Relaxed structures from a DFT study of Ru on S's site in free-standing monolayer 2H-MoS2

They can include metastable forms and reference structures, such as a clean host or a free molecule. Learned potentials proposed many of the starting structures, and made any amorphous part.

A slab (Mo36RuS71, charge -2, net moment 4 μB), relaxed in r2SCAN+rVV10:
108
Lattice="19.0338 0 0 -9.5169 16.4837 0 0 0 19" pbc="T T F"
S 0.001 1.834 7.777
S 3.209 1.818 7.824
S 15.826 1.818 7.822
S -1.591 4.62 7.824
S 1.593 4.619 7.825
S -7.9 15.544 7.827
S 7.901 15.543 7.825
S 6.355 1.833 7.908
S 9.518 1.835 7.926
S 12.68 1.833 7.907
S 4.766 4.581 7.904
S 7.935 4.58 7.93
S 11.101 4.58 7.93
S 14.27 4.581 7.904
S -3.179 7.337 7.904
S 3.18 7.336 7.904
S 6.349 7.327 7.929
S 9.518 7.326 7.936
S 12.686 7.327 7.928
S 0.001 7.356 7.883
S -4.761 10.073 7.923
S -1.587 10.082 7.912
S 1.589 10.082 7.912
S 4.762 10.072 7.923
S 7.932 10.069 7.928
S 11.104 10.069 7.928
S -6.34 12.811 7.904
S -3.164 12.814 7.912
S 0.001 12.821 7.915
S 3.165 12.814 7.912
S 6.341 12.81 7.904
S 9.518 12.814 7.902
S -4.727 15.552 7.879
S -1.577 15.566 7.914
S 1.577 15.565 7.913
S 4.727 15.551 7.877
Mo -0.002 0.002 9.317
Mo 17.438 2.75 9.312
Mo 1.598 2.75 9.314
Mo 4.743 2.735 9.438
Mo 14.293 2.734 9.437
Mo -3.156 5.491 9.434
Mo 0.001 5.496 9.401
Mo 3.158 5.49 9.435
Mo -7.926 13.754 9.435
Mo 7.927 13.754 9.435
Mo -6.337 16.479 9.401
Mo 6.337 16.477 9.399
Mo 7.927 2.746 9.478
Mo 11.109 2.746 9.477
Mo 6.338 5.49 9.473
Mo 9.518 5.494 9.488
Mo 12.697 5.49 9.472
Mo -4.755 8.24 9.474
Mo -1.583 8.244 9.454
Mo 1.584 8.244 9.454
Mo 4.757 8.24 9.475
Mo 7.931 8.242 9.487
Mo 11.104 8.242 9.487
Mo -6.345 10.994 9.475
Mo -3.17 10.989 9.471
Mo 0.001 10.99 9.468
Mo 3.172 10.989 9.471
Mo 6.346 10.993 9.475
Mo 9.518 10.997 9.471
Mo -4.754 13.738 9.453
Mo -1.584 13.736 9.468
Mo 1.586 13.736 9.468
Mo 4.755 13.738 9.452
Mo -3.171 16.48 9.455
Mo 0.001 16.482 9.473
Mo 3.172 16.48 9.454
S -1.535 4.503 10.943
S 1.536 4.502 10.945
S -7.967 15.659 10.942
S 7.966 15.659 10.944
S 3.071 1.817 10.952
S 6.318 1.826 11.012
S 9.518 1.829 11.029
S 12.718 1.826 11.012
S 15.967 1.814 10.951
S 4.727 4.561 10.998
S 7.92 4.575 11.033
S 11.115 4.575 11.033
S 14.309 4.56 10.997
S -3.155 7.307 11.01
S 0.001 7.303 10.987
S 3.156 7.307 11.01
S 6.337 7.319 11.032
S 9.518 7.327 11.042
S 12.699 7.319 11.032
S -4.756 10.075 11.027
S -1.584 10.066 11.019
S 1.585 10.066 11.019
S 4.757 10.075 11.027
S 7.933 10.085 11.031
S 11.102 10.085 11.031
S -6.353 12.846 11.01
S -3.177 12.825 11.019
S 0.001 12.82 11.022
S 3.178 12.825 11.018
S 6.354 12.846 11.01
S 9.518 12.858 10.996
S -4.775 15.577 10.989
S -1.592 15.569 11.02
S 1.594 15.569 11.02
S 4.776 15.577 10.988
Ru -0.011 1.798 11.223

A slab (Mo36RuS71, charge -1, net moment 1 μB), relaxed in HSE06:
108
Lattice="18.902 0 0 -9.451 16.3696 0 0 0 19" pbc="T T F"
S 0 1.823 7.796
S 3.185 1.813 7.804
S 15.717 1.812 7.804
S -1.582 4.572 7.813
S 1.583 4.572 7.813
S -7.857 15.444 7.815
S 7.858 15.443 7.816
S 6.313 1.818 7.874
S 9.451 1.818 7.889
S 12.589 1.818 7.873
S 7.879 4.549 7.892
S 11.023 4.549 7.892
S 4.734 4.553 7.871
S 14.169 4.553 7.871
S -3.154 7.284 7.879
S 0 7.286 7.872
S 3.154 7.285 7.879
S 6.303 7.28 7.895
S 9.451 7.279 7.901
S 12.6 7.28 7.895
S -4.726 10.004 7.896
S -1.575 10.005 7.89
S 1.575 10.006 7.89
S 4.726 10.004 7.895
S 7.876 10.005 7.897
S 11.027 10.005 7.897
S -6.298 12.726 7.881
S -3.145 12.725 7.887
S 0 12.727 7.891
S 3.145 12.725 7.887
S 6.298 12.726 7.88
S 9.451 12.73 7.877
S -4.703 15.447 7.857
S 4.703 15.447 7.858
S -1.567 15.454 7.883
S 1.568 15.454 7.883
Mo 0 0.018 9.324
Mo 1.593 2.721 9.317
Mo 17.309 2.721 9.315
Mo 3.156 0.004 9.374
Mo 15.747 0.004 9.374
Mo 4.722 2.724 9.402
Mo 7.875 2.726 9.434
Mo 11.028 2.726 9.434
Mo 14.18 2.724 9.402
Mo 0 5.441 9.384
Mo -3.145 5.451 9.405
Mo 3.146 5.451 9.405
Mo 6.299 5.455 9.434
Mo 9.451 5.456 9.443
Mo 12.604 5.455 9.434
Mo -4.722 8.184 9.44
Mo -1.574 8.181 9.429
Mo 1.575 8.181 9.429
Mo 4.723 8.184 9.44
Mo 7.875 8.188 9.446
Mo 11.027 8.188 9.446
Mo -6.3 10.919 9.441
Mo -3.148 10.912 9.44
Mo 0 10.91 9.439
Mo 3.149 10.912 9.44
Mo 6.3 10.918 9.441
Mo 9.451 10.921 9.439
Mo -4.724 13.642 9.423
Mo -1.574 13.639 9.436
Mo 1.574 13.639 9.436
Mo 4.724 13.642 9.423
Mo -7.876 13.655 9.41
Mo 7.876 13.654 9.41
Mo -3.147 16.368 9.42
Mo 0 16.367 9.434
Mo 3.148 16.368 9.42
S 3.074 1.815 10.917
S 15.829 1.816 10.916
S -1.543 4.468 10.917
S 1.544 4.468 10.917
S -7.907 15.544 10.915
S 7.908 15.543 10.914
S 6.281 1.817 10.968
S 9.451 1.816 10.982
S 12.621 1.817 10.967
S 4.708 4.534 10.961
S 7.87 4.543 10.985
S 11.032 4.543 10.984
S 14.194 4.534 10.961
S 0 7.243 10.959
S -3.14 7.253 10.973
S 3.14 7.254 10.973
S 6.295 7.271 10.987
S 9.451 7.276 10.992
S 12.607 7.271 10.987
S -4.724 10.005 10.988
S -1.574 9.995 10.984
S 1.574 9.995 10.984
S 4.724 10.005 10.988
S 7.876 10.014 10.99
S 11.026 10.014 10.99
S -3.154 12.736 10.981
S 0 12.731 10.985
S 3.155 12.736 10.981
S -6.309 12.756 10.973
S 6.31 12.755 10.973
S 9.451 12.761 10.968
S -4.742 15.473 10.952
S -1.58 15.462 10.978
S 1.581 15.462 10.978
S 4.742 15.473 10.952
Ru -0.001 1.774 11.204

A slab (Mo36RuS71, charge -2), relaxed in HSE06:
108
Lattice="18.902 0 0 -9.451 16.3696 0 0 0 19" pbc="T T F"
S 0 1.819 7.879
S 3.176 1.813 7.876
S 6.31 1.814 7.924
S 9.452 1.815 7.934
S 12.593 1.814 7.925
S 15.727 1.813 7.877
S 4.729 4.549 7.922
S 7.877 4.545 7.935
S 11.026 4.545 7.936
S 14.174 4.549 7.923
S -1.582 4.572 7.878
S 1.583 4.572 7.878
S -3.15 7.285 7.926
S 0 7.295 7.912
S 3.151 7.285 7.925
S 6.299 7.277 7.935
S 9.451 7.275 7.938
S 12.604 7.277 7.936
S -4.722 10.005 7.935
S -1.574 10.01 7.931
S 1.574 10.01 7.931
S 4.722 10.005 7.934
S 7.873 10.003 7.934
S 11.029 10.003 7.935
S -6.292 12.726 7.923
S -3.143 12.729 7.93
S 0 12.731 7.932
S 3.144 12.729 7.93
S 6.292 12.726 7.923
S 9.451 12.728 7.921
S -7.859 15.442 7.877
S 7.859 15.442 7.878
S -4.708 15.45 7.91
S -1.569 15.455 7.929
S 1.57 15.456 7.93
S 4.708 15.45 7.911
Mo 1.588 2.734 9.405
Mo 17.316 2.735 9.407
Mo 0 5.472 9.447
Mo -6.287 16.362 9.445
Mo 6.287 16.362 9.446
Mo 9.451 16.358 9.409
Mo 4.729 2.724 9.456
Mo 7.876 2.723 9.48
Mo 11.027 2.723 9.48
Mo 14.174 2.724 9.457
Mo -3.148 5.461 9.458
Mo 3.148 5.461 9.457
Mo 6.299 5.455 9.477
Mo 9.451 5.454 9.483
Mo 12.603 5.455 9.478
Mo -4.721 8.187 9.481
Mo -1.573 8.191 9.473
Mo 1.573 8.19 9.473
Mo 4.721 8.186 9.48
Mo 7.874 8.185 9.482
Mo 11.028 8.185 9.482
Mo -6.297 10.915 9.479
Mo -3.146 10.915 9.481
Mo 0 10.915 9.481
Mo 3.146 10.915 9.481
Mo 6.297 10.915 9.479
Mo 9.451 10.915 9.476
Mo -7.871 13.64 9.456
Mo -4.719 13.64 9.471
Mo -1.573 13.64 9.48
Mo 1.573 13.64 9.48
Mo 4.719 13.64 9.471
Mo 7.871 13.64 9.456
Mo -3.146 16.365 9.471
Mo 0 16.365 9.48
Mo 3.146 16.365 9.471
S 3.086 1.817 10.982
S 6.286 1.815 11.018
S 9.451 1.815 11.027
S 12.616 1.815 11.019
S 15.817 1.817 10.982
S -1.541 4.491 10.983
S 1.542 4.49 10.983
S 4.711 4.538 11.012
S 7.871 4.543 11.026
S 11.031 4.543 11.026
S 14.191 4.538 11.012
S -3.141 7.264 11.02
S 0 7.268 11.014
S 3.141 7.264 11.019
S 6.296 7.273 11.026
S 9.451 7.275 11.028
S 12.606 7.273 11.027
S -4.722 10.006 11.028
S -1.574 10.002 11.027
S 1.574 10.002 11.027
S 4.723 10.005 11.027
S 7.875 10.009 11.025
S 11.027 10.009 11.025
S -6.305 12.746 11.018
S -3.151 12.734 11.026
S 0 12.732 11.029
S 3.151 12.734 11.026
S 6.305 12.745 11.018
S 9.451 12.748 11.01
S -7.906 15.515 10.982
S -4.731 15.463 11.012
S -1.577 15.46 11.025
S 1.578 15.459 11.026
S 4.731 15.463 11.012
S 7.906 15.514 10.983
Ru 0 1.815 11.124

A slab (Mo36RuS71, charge +1, net moment 3 μB), relaxed in rev-vdW-DF2:
108
Lattice="19.0201 0 0 -9.5101 16.4719 0 0 0 19" pbc="T T F"
S -0.001 1.83 7.773
S 3.197 1.828 7.842
S 15.822 1.828 7.845
S -1.597 4.6 7.844
S 1.597 4.6 7.842
S -7.91 15.534 7.843
S 7.909 15.533 7.844
S 6.348 1.838 7.909
S 9.511 1.836 7.924
S 12.672 1.838 7.912
S 4.765 4.581 7.905
S 7.929 4.579 7.926
S 11.092 4.579 7.927
S 14.256 4.581 7.908
S -3.181 7.324 7.911
S 0 7.345 7.893
S 3.181 7.324 7.91
S 6.345 7.322 7.926
S 9.51 7.321 7.932
S 12.675 7.322 7.927
S -4.76 10.063 7.925
S -1.589 10.07 7.916
S 1.589 10.071 7.915
S 4.76 10.064 7.924
S 7.927 10.061 7.926
S 11.094 10.061 7.927
S -6.343 12.8 7.91
S -3.168 12.806 7.915
S 0 12.811 7.918
S 3.168 12.806 7.916
S 6.343 12.8 7.911
S 9.51 12.8 7.907
S -4.734 15.545 7.892
S 4.734 15.545 7.894
S -1.579 15.558 7.915
S 1.58 15.558 7.916
Mo 0 0.026 9.358
Mo 3.163 0.004 9.421
Mo 15.857 0.004 9.423
Mo -1.563 2.732 9.359
Mo 1.562 2.732 9.357
Mo 0.001 5.482 9.421
Mo 6.338 0.004 9.474
Mo 9.51 0.003 9.488
Mo 12.682 0.004 9.476
Mo 4.742 2.745 9.461
Mo 7.922 2.748 9.491
Mo 11.098 2.748 9.493
Mo 14.278 2.745 9.465
Mo -3.163 5.479 9.464
Mo 3.164 5.479 9.461
Mo 6.338 5.49 9.49
Mo 9.51 5.491 9.499
Mo 12.682 5.489 9.492
Mo -1.587 8.232 9.475
Mo 1.587 8.232 9.474
Mo 4.756 8.232 9.491
Mo 7.926 8.235 9.499
Mo 11.095 8.235 9.5
Mo 14.265 8.232 9.493
Mo -3.172 10.98 9.488
Mo 0 10.979 9.485
Mo 3.172 10.98 9.488
Mo 6.344 10.982 9.492
Mo 9.51 10.983 9.491
Mo 12.676 10.983 9.492
Mo -7.931 13.738 9.462
Mo -4.76 13.727 9.474
Mo -1.587 13.728 9.485
Mo 1.587 13.728 9.485
Mo 4.76 13.726 9.475
Mo 7.931 13.737 9.463
S 3.092 1.82 10.99
S 6.318 1.832 11.043
S 12.701 1.832 11.046
S 15.928 1.819 10.993
S -1.536 4.514 10.992
S 1.538 4.514 10.99
S 4.739 4.566 11.04
S 14.281 4.566 11.043
S -3.16 7.302 11.046
S 0.001 7.296 11.021
S 3.16 7.301 11.044
S -6.352 12.83 11.045
S 6.352 12.829 11.045
S 9.51 12.83 11.042
S -7.954 15.63 10.991
S -4.777 15.57 11.02
S 4.777 15.569 11.022
S 7.955 15.629 10.992
S 9.509 1.831 11.059
S 7.919 4.574 11.063
S 11.099 4.574 11.065
S 6.336 7.317 11.063
S 9.51 7.321 11.069
S 12.684 7.317 11.065
S -4.755 10.066 11.06
S -1.584 10.058 11.051
S 1.585 10.058 11.051
S 4.755 10.065 11.059
S 7.926 10.071 11.064
S 11.094 10.071 11.064
S -3.177 12.816 11.051
S 0 12.811 11.052
S 3.176 12.815 11.051
S -1.593 15.56 11.05
S 1.591 15.56 11.052
Ru -0.001 1.83 11.227

A slab (Mo36RuS71, net moment 2 μB), relaxed in rev-vdW-DF2:
108
Lattice="19.0201 0 0 -9.5101 16.4719 0 0 0 19" pbc="T T F"
S -0.001 1.83 7.755
S 3.194 1.829 7.813
S 15.831 1.83 7.82
S -1.595 4.595 7.819
S 1.594 4.602 7.817
S -7.912 15.535 7.815
S 7.908 15.536 7.819
S 6.345 1.838 7.89
S 9.51 1.835 7.905
S 12.676 1.837 7.892
S 4.762 4.579 7.884
S 7.928 4.578 7.909
S 11.093 4.578 7.909
S 14.258 4.579 7.887
S -3.178 7.324 7.89
S -0.002 7.342 7.869
S 3.178 7.328 7.887
S 6.344 7.321 7.908
S 9.51 7.32 7.915
S 12.677 7.321 7.909
S -4.759 10.064 7.904
S -1.588 10.071 7.894
S 1.587 10.072 7.893
S 4.758 10.064 7.903
S 7.926 10.062 7.908
S 11.094 10.062 7.908
S -6.343 12.802 7.888
S -3.167 12.805 7.892
S 0 12.812 7.896
S 3.167 12.807 7.894
S 6.339 12.801 7.887
S 9.51 12.802 7.882
S -4.731 15.543 7.859
S 4.735 15.548 7.868
S -1.578 15.558 7.893
S 1.58 15.558 7.894
Mo 0.003 0.032 9.33
Mo -1.562 2.733 9.339
Mo 1.561 2.729 9.327
Mo 3.168 0 9.393
Mo 6.337 0.001 9.449
Mo 15.857 0.004 9.4
Mo 4.735 2.742 9.439
Mo 14.284 2.743 9.441
Mo -3.16 5.479 9.439
Mo -0.001 5.481 9.399
Mo 3.161 5.482 9.434
Mo -7.931 13.742 9.437
Mo -4.758 13.728 9.448
Mo 7.929 13.738 9.435
Mo 9.51 0.001 9.467
Mo 12.683 0.002 9.453
Mo 7.92 2.745 9.472
Mo 11.1 2.745 9.473
Mo 6.335 5.488 9.47
Mo 9.51 5.49 9.481
Mo 12.685 5.488 9.472
Mo -4.753 8.232 9.471
Mo -1.586 8.233 9.452
Mo 1.585 8.233 9.451
Mo 4.752 8.233 9.47
Mo 7.924 8.236 9.48
Mo 11.096 8.236 9.481
Mo -6.342 10.985 9.47
Mo -3.171 10.981 9.466
Mo 0 10.98 9.463
Mo 3.17 10.981 9.466
Mo 6.341 10.985 9.47
Mo 9.51 10.986 9.47
Mo -1.586 13.727 9.462
Mo 1.586 13.728 9.463
Mo 4.758 13.729 9.451
S 3.066 1.812 10.962
S 6.311 1.828 11.021
S 9.509 1.828 11.038
S 12.707 1.829 11.023
S 15.947 1.821 10.969
S -1.534 4.5 10.967
S 1.536 4.502 10.956
S 4.73 4.562 11.017
S 7.917 4.571 11.043
S 11.102 4.572 11.044
S 14.288 4.563 11.019
S -3.156 7.299 11.022
S 0 7.293 10.999
S 3.156 7.3 11.021
S 6.332 7.316 11.042
S 9.51 7.321 11.049
S 12.687 7.317 11.043
S -4.754 10.068 11.037
S -1.584 10.059 11.029
S 1.583 10.058 11.028
S 4.753 10.067 11.037
S 7.925 10.075 11.042
S 11.095 10.075 11.042
S -6.352 12.836 11.02
S -3.177 12.817 11.026
S -0.001 12.812 11.03
S 3.176 12.817 11.028
S 6.352 12.834 11.021
S 9.51 12.839 11.016
S -7.959 15.649 10.958
S -4.777 15.569 10.997
S -1.594 15.56 11.027
S 1.592 15.559 11.029
S 4.779 15.57 11
S 7.963 15.637 10.956
Ru 0.035 1.811 11.245

A slab (Mo36RuS71, charge -1, net moment 1 μB), relaxed in rev-vdW-DF2:
108
Lattice="19.0201 0 0 -9.5101 16.4719 0 0 0 19" pbc="T T F"
S 0 1.844 7.789
S 3.204 1.834 7.83
S 15.816 1.835 7.83
S -1.591 4.589 7.848
S 1.591 4.589 7.848
S -7.895 15.539 7.826
S 7.896 15.539 7.826
S 6.357 1.831 7.893
S 9.51 1.83 7.91
S 12.663 1.831 7.893
S 4.763 4.587 7.897
S 7.928 4.583 7.919
S 11.092 4.583 7.919
S 14.257 4.587 7.898
S -3.173 7.325 7.914
S 0 7.327 7.903
S 3.173 7.325 7.914
S 6.342 7.33 7.927
S 9.51 7.33 7.933
S 12.678 7.33 7.927
S -4.757 10.065 7.927
S -1.585 10.062 7.92
S 1.585 10.062 7.92
S 4.757 10.065 7.927
S 7.926 10.073 7.931
S 11.094 10.073 7.931
S -6.339 12.805 7.908
S -3.163 12.8 7.911
S 0 12.801 7.914
S 3.163 12.8 7.911
S 6.339 12.805 7.908
S 9.51 12.816 7.904
S -4.72 15.539 7.869
S -1.574 15.548 7.903
S 1.575 15.548 7.903
S 4.72 15.539 7.869
Mo 0 0.035 9.338
Mo 3.192 0.006 9.407
Mo 15.828 0.006 9.408
Mo 1.588 2.721 9.371
Mo 4.758 2.743 9.443
Mo 14.262 2.743 9.443
Mo 17.432 2.721 9.371
Mo 0 5.475 9.441
Mo 7.925 2.744 9.476
Mo 11.095 2.744 9.477
Mo -3.163 5.477 9.458
Mo 3.163 5.477 9.458
Mo 6.338 5.492 9.483
Mo 9.51 5.494 9.492
Mo 12.682 5.491 9.483
Mo -4.752 8.234 9.493
Mo -1.583 8.229 9.482
Mo 1.583 8.228 9.482
Mo 4.752 8.234 9.493
Mo 7.924 8.244 9.499
Mo 11.096 8.244 9.499
Mo -6.339 10.991 9.492
Mo -3.168 10.979 9.489
Mo 0 10.976 9.488
Mo 3.168 10.979 9.489
Mo 6.339 10.991 9.492
Mo 9.51 10.999 9.491
Mo -4.75 13.729 9.465
Mo -1.583 13.723 9.478
Mo 1.583 13.723 9.478
Mo 4.75 13.729 9.465
Mo -7.923 13.751 9.453
Mo 7.923 13.752 9.453
Mo -3.163 16.469 9.458
Mo 0 16.468 9.475
Mo 3.163 16.469 9.458
S 3.098 1.822 10.974
S 6.322 1.826 11.028
S 9.51 1.826 11.044
S 12.698 1.826 11.028
S 15.922 1.822 10.975
S -1.545 4.483 10.993
S 1.545 4.482 10.992
S 4.739 4.558 11.031
S 14.281 4.558 11.031
S -3.159 7.293 11.046
S 0 7.288 11.035
S 3.159 7.293 11.046
S -6.349 12.847 11.039
S -3.173 12.818 11.046
S 0 12.811 11.05
S 3.173 12.818 11.046
S 6.349 12.847 11.039
S 9.51 12.859 11.034
S -4.764 15.571 11.012
S -1.589 15.558 11.039
S 1.589 15.558 11.039
S 4.764 15.571 11.012
S -7.956 15.681 10.965
S 7.956 15.681 10.965
S 7.92 4.57 11.051
S 11.1 4.57 11.051
S 6.335 7.317 11.06
S 9.51 7.323 11.064
S 12.685 7.317 11.06
S -4.753 10.069 11.059
S -1.583 10.057 11.054
S 1.583 10.057 11.054
S 4.753 10.069 11.059
S 7.926 10.083 11.062
S 11.094 10.083 11.062
Ru 0 1.711 11.211

A slab (Mo36RuS71, charge -2), relaxed in rev-vdW-DF2:
108
Lattice="19.0201 0 0 -9.5101 16.4719 0 0 0 19" pbc="T T F"
S 0 1.83 7.852
S 3.192 1.827 7.871
S 6.351 1.825 7.92
S 9.51 1.825 7.932
S 12.669 1.825 7.918
S 15.826 1.826 7.865
S -1.594 4.598 7.864
S 1.594 4.595 7.869
S 4.76 4.578 7.916
S 7.927 4.573 7.935
S 11.093 4.573 7.934
S 14.26 4.579 7.914
S -3.171 7.333 7.918
S 0 7.343 7.901
S 3.171 7.332 7.919
S 6.339 7.323 7.935
S 9.51 7.321 7.94
S 12.681 7.324 7.934
S -4.751 10.069 7.932
S -1.583 10.074 7.926
S 1.584 10.073 7.926
S 4.752 10.068 7.932
S 7.923 10.066 7.936
S 11.098 10.066 7.936
S -6.331 12.805 7.921
S -3.163 12.81 7.927
S 0 12.812 7.93
S 3.163 12.809 7.926
S 6.331 12.805 7.92
S 9.51 12.806 7.917
S -7.913 15.54 7.872
S -4.737 15.546 7.904
S 4.736 15.545 7.902
S 7.914 15.54 7.871
S -1.58 15.552 7.927
S 1.58 15.552 7.926
Mo 0 0.007 9.429
Mo -1.587 2.746 9.414
Mo 1.582 2.743 9.424
Mo 4.758 2.741 9.47
Mo 7.924 2.739 9.498
Mo 11.096 2.739 9.497
Mo 14.263 2.741 9.467
Mo -3.167 5.494 9.467
Mo -0.001 5.507 9.455
Mo 3.167 5.495 9.469
Mo 6.338 5.489 9.495
Mo 9.51 5.488 9.504
Mo 12.683 5.489 9.494
Mo -4.749 8.238 9.497
Mo -1.581 8.241 9.485
Mo 1.582 8.241 9.486
Mo 4.749 8.238 9.498
Mo 7.923 8.237 9.505
Mo 11.097 8.237 9.504
Mo -6.335 10.985 9.499
Mo -3.165 10.984 9.498
Mo 0 10.983 9.497
Mo 3.166 10.984 9.498
Mo 6.336 10.985 9.498
Mo 9.51 10.984 9.496
Mo -7.92 13.726 9.472
Mo -4.749 13.727 9.488
Mo -1.583 13.725 9.498
Mo 1.583 13.725 9.497
Mo 4.749 13.727 9.487
Mo 7.92 13.727 9.471
Mo -6.326 16.464 9.46
Mo -3.168 16.466 9.488
Mo 0 16.467 9.498
Mo 3.168 16.466 9.486
Mo 6.325 16.464 9.457
S 3.099 1.828 11.015
S 15.924 1.828 11.01
S -1.546 4.513 11.01
S 1.546 4.517 11.014
S 4.736 4.565 11.048
S 14.284 4.564 11.046
S 0 7.312 11.047
S 9.51 12.833 11.049
S -7.957 15.618 11.017
S 4.762 15.561 11.048
S 7.955 15.619 11.016
Ru -0.001 1.831 11.148
S 6.322 1.826 11.055
S 9.511 1.825 11.065
S 12.7 1.826 11.053
S 7.919 4.57 11.066
S 11.102 4.57 11.065
S -3.157 7.306 11.053
S 3.157 7.307 11.054
S 6.332 7.318 11.066
S 9.51 7.32 11.07
S 12.688 7.317 11.065
S -4.75 10.068 11.066
S -1.582 10.062 11.062
S 1.583 10.063 11.062
S 4.751 10.068 11.066
S 7.924 10.074 11.066
S 11.097 10.073 11.066
S -6.345 12.829 11.056
S -3.171 12.815 11.063
S 0 12.811 11.066
S 3.172 12.815 11.063
S 6.345 12.829 11.055
S -4.762 15.561 11.05
S -1.588 15.556 11.063
S 1.589 15.556 11.062
